Relaxed crystal structures

Nd2BC (C2/m), relaxed in r2SCAN+rVV10:
{"group": "C2/m", "cell": {"a": 13.253, "b": 3.668, "c": 9.528, "beta": 131.22}, "sites": [["Nd", "4i", 0.0592, 0, 0.359], ["Nd", "4i", 0.2925, 0, 0.8804], ["B", "4i", 0.4253, 0, 0.3922], ["C", "4i", 0.3734, 0, 0.1976]]}

NdPt2B2C (I4/mmm), relaxed in r2SCAN+rVV10:
{"group": "I4/mmm", "cell": {"a": 3.828, "c": 10.77}, "sites": [["Nd", "2a", 0, 0, 0], ["C", "2b", 0, 0, 0.5], ["Pt", "4d", 0, 0.5, 0.25], ["B", "4e", 0, 0, 0.3628]]}

NdAl3C3 (P-6m2), relaxed in r2SCAN+rVV10:
{"group": "P-6m2", "cell": {"a": 3.431, "c": 8.876}, "sites": [["Nd", "1a", 0, 0, 0], ["C", "2h", "1/3", "2/3", 0.1992], ["Al", "2i", "2/3", "1/3", 0.2752], ["C", "1f", "2/3", "1/3", 0.5], ["Al", "1d", "1/3", "2/3", 0.5]]}

NdAl3C3 (R3m), relaxed in r2SCAN+rVV10:
{"group": "R3m", "cell": {"a": 3.465, "c": 26.603}, "sites": [["Nd", "3a", 0, 0, 0], ["C", "3a", 0, 0, 0.7401], ["Al", "3a", 0, 0, 0.4261], ["Al", "3a", 0, 0, 0.8251], ["C", "3a", 0, 0, 0.5027], ["Al", "3a", 0, 0, 0.5769], ["C", "3a", 0, 0, 0.2752]]}

Li8NdC (I4/mmm), relaxed in r2SCAN+rVV10:
{"group": "I4/mmm", "cell": {"a": 3.667, "c": 31.319}, "sites": [["Nd", "2a", 0, 0, 0], ["C", "2b", 0, 0, 0.5], ["Li", "4e", 0, 0, 0.4325], ["Li", "4e", 0, 0, 0.1231], ["Li", "4e", 0, 0, 0.3285], ["Li", "4e", 0, 0, 0.2246]]}

Li6Nd3C (I4/mmm), relaxed in r2SCAN+rVV10:
{"group": "I4/mmm", "cell": {"a": 3.772, "c": 33.729}, "sites": [["Nd", "2a", 0, 0, 0], ["C", "2b", 0, 0, 0.5], ["Nd", "4e", 0, 0, 0.4272], ["Li", "4e", 0, 0, 0.1368], ["Li", "4e", 0, 0, 0.319], ["Li", "4e", 0, 0, 0.2263]]}

NdIr6B2C (I4/mmm), relaxed in r2SCAN+rVV10:
{"group": "I4/mmm", "cell": {"a": 3.801, "c": 18.618}, "sites": [["Nd", "2a", 0, 0, 0], ["C", "2b", 0, 0, 0.5], ["B", "4e", 0, 0, 0.421], ["Ir", "8g", 0, 0.5, 0.1474], ["Ir", "4e", 0, 0, 0.2491]]}

Li5Nd4C (I4mm), relaxed in r2SCAN+rVV10:
{"group": "I4mm", "cell": {"a": 3.764, "c": 35.971}, "sites": [["Nd", "2a", 0, 0, 0], ["C", "2a", 0, 0, 0.4989], ["Nd", "2a", 0, 0, 0.5697], ["Nd", "2a", 0, 0, 0.4312], ["Nd", "2a", 0, 0, 0.1391], ["Li", "2a", 0, 0, 0.7014], ["Li", "2a", 0, 0, 0.241], ["Li", "2a", 0, 0, 0.7859], ["Li", "2a", 0, 0, 0.3292], ["Li", "2a", 0, 0, 0.8703]]}

Li2Nd (I4/mmm), relaxed in r2SCAN+rVV10:
{"group": "I4/mmm", "cell": {"a": 3.528, "c": 37.083}, "sites": [["Nd", "2a", 0, 0, 0], ["Nd", "4e", 0, 0, 0.4274], ["Li", "4e", 0, 0, 0.1376], ["Li", "4e", 0, 0, 0.3197], ["Li", "4e", 0, 0, 0.2274]]}

Li5Nd3C2 (P4/mmm), relaxed in r2SCAN+rVV10:
{"group": "P4/mmm", "cell": {"a": 3.69, "c": 17.151}, "sites": [["Nd", "1a", 0, 0, 0], ["C", "2h", 0.5, 0.5, 0.0389], ["Nd", "2h", 0.5, 0.5, 0.1779], ["Li", "2g", 0, 0, 0.3162], ["Li", "2h", 0.5, 0.5, 0.4051], ["Li", "1b", 0, 0, 0.5]]}

Li7NdC2 (P4/mmm), relaxed in r2SCAN+rVV10:
{"group": "P4/mmm", "cell": {"a": 3.67, "c": 15.221}, "sites": [["Nd", "1a", 0, 0, 0], ["C", "2h", 0.5, 0.5, 0.043], ["Li", "2h", 0.5, 0.5, 0.1736], ["Li", "2g", 0, 0, 0.2869], ["Li", "2h", 0.5, 0.5, 0.3922], ["Li", "1b", 0, 0, 0.5]]}

Li7NdC2 (P4/mmm), relaxed in optB88-vdW:
{"group": "P4/mmm", "cell": {"a": 3.675, "c": 14.609}, "sites": [["Nd", "1a", 0, 0, 0], ["C", "2h", 0.5, 0.5, 0.0451], ["Li", "2h", 0.5, 0.5, 0.1799], ["Li", "2g", 0, 0, 0.2895], ["Li", "2h", 0.5, 0.5, 0.3936], ["Li", "1b", 0, 0, 0.5]]}

Li7NdC2 (P4/mmm), relaxed in r2SCAN+rVV10:
{"group": "P4/mmm", "cell": {"a": 3.731, "c": 12.759}, "sites": [["Nd", "1a", 0, 0, 0], ["C", "2h", 0.5, 0.5, 0.0539], ["Li", "4i", 0, 0.5, 0.1877], ["Li", "2g", 0, 0, 0.3741], ["Li", "1d", 0.5, 0.5, 0.5]]}

Li3NdC (P4mm), relaxed in r2SCAN+rVV10:
{"group": "P4mm", "cell": {"a": 3.682, "c": 15.946}, "sites": [["Nd", "1a", 0, 0, 0], ["C", "1b", 0.5, 0.5, 0.0421], ["C", "1b", 0.5, 0.5, 0.9592], ["Nd", "1b", 0.5, 0.5, 0.1924], ["Li", "1a", 0, 0, 0.3377], ["Li", "1b", 0.5, 0.5, 0.4322], ["Li", "1a", 0, 0, 0.5283], ["Li", "1b", 0.5, 0.5, 0.6309], ["Li", "1a", 0, 0, 0.7264], ["Li", "1b", 0.5, 0.5, 0.8353]]}
